Relaxed surfaces of Cr2SnF8 (P2/c)

Miller indices refer to the conventional cell with roughly a = 5.4 Å, b = 5.0 Å, c = 12.3 Å, beta = 100.5°. A slab's termination, or an adsorbate's site, needn't be the most stable one. Unless it was free, the lattice is the bulk crystal's, which may come from another functional.

A (10-1) slab (16 Cr, 64 F and 8 Sn atoms), relaxed in r2SCAN with the first 34 atoms held:
88
Lattice="9.7737 0 0 0 12.4498 0 0 0 24.5337" pbc="T T F"
F 1.753 10.065 10.702
F 6.64 10.065 10.702
F 4.208 3.848 10.809
F 9.095 3.848 10.809
Cr 0 5.594 10.985
Cr 4.887 5.594 10.985
Cr 2.443 11.819 10.985
Cr 7.33 11.819 10.985
F 0.679 7.34 11.162
F 5.565 7.34 11.162
F 3.134 1.124 11.269
F 8.021 1.124 11.269
F 3.974 11.026 11.848
F 8.861 11.026 11.848
F 1.521 4.839 11.882
F 6.408 4.839 11.882
Sn 4.72 2.167 12.267
Sn 9.607 2.167 12.267
F 3.974 5.757 12.685
F 8.861 5.757 12.685
F 1.521 11.944 12.652
F 6.408 11.944 12.652
F 3.134 3.21 13.265
F 8.021 3.21 13.265
F 0.679 9.443 13.372
F 5.565 9.443 13.372
Cr 2.443 4.964 13.549
Cr 7.33 4.964 13.549
Cr 0 11.189 13.549
Cr 4.887 11.189 13.549
F 4.208 0.485 13.725
F 9.095 0.485 13.725
F 1.753 6.718 13.832
F 6.64 6.718 13.832
F 0.966 0.808 7.048
Sn 9.583 3.364 7.025
F 1.519 4.84 7.084
F 3.808 6.336 7.356
F 6.429 0.567 7.451
F 8.698 7.031 7.566
F 8.094 4.544 8.007
F 0.626 10.829 8.18
F 4.152 1.617 8.325
F 5.559 10.64 8.283
Cr 0.045 0.129 8.444
Cr 5.016 0.058 8.438
Cr 2.388 5.993 8.363
Cr 7.368 6.261 8.502
F 1.687 7.734 8.499
F 9.244 1.99 8.636
F 6.504 7.94 8.635
F 5.844 5.409 9.323
F 3.386 11.715 9.345
F 8.301 11.783 9.348
F 0.873 5.306 9.359
Sn 0.232 8.964 9.618
Sn 5.005 9.067 9.703
F 3.373 6.282 9.987
F 0.947 0.234 10.087
F 8.236 6.385 10.132
F 5.806 0.185 10.159
F 0.92 4.149 14.375
F 5.834 4.099 14.447
F 3.35 10.397 14.403
F 8.26 10.502 14.547
Sn 0.118 7.716 14.83
Sn 5.119 7.819 14.917
F 3.415 5 15.185
F 8.272 5.069 15.189
F 0.958 11.374 15.21
F 5.759 11.476 15.176
F 4.358 2.344 15.899
F 1.617 8.843 15.899
F 6.574 9.05 16.035
Cr 2.481 10.522 16.032
Cr 4.933 4.204 16.09
Cr 0.13 4.276 16.097
F 9.037 2.72 16.214
Cr 7.274 10.79 16.171
F 0.673 6.145 16.251
F 5.514 5.955 16.352
F 3.207 12.239 16.528
F 3.809 9.752 16.97
F 1.542 3.768 17.083
F 8.694 10.45 17.18
F 6.404 11.946 17.45
Sn 4.694 0.97 17.511
F 5.852 3.528 17.486
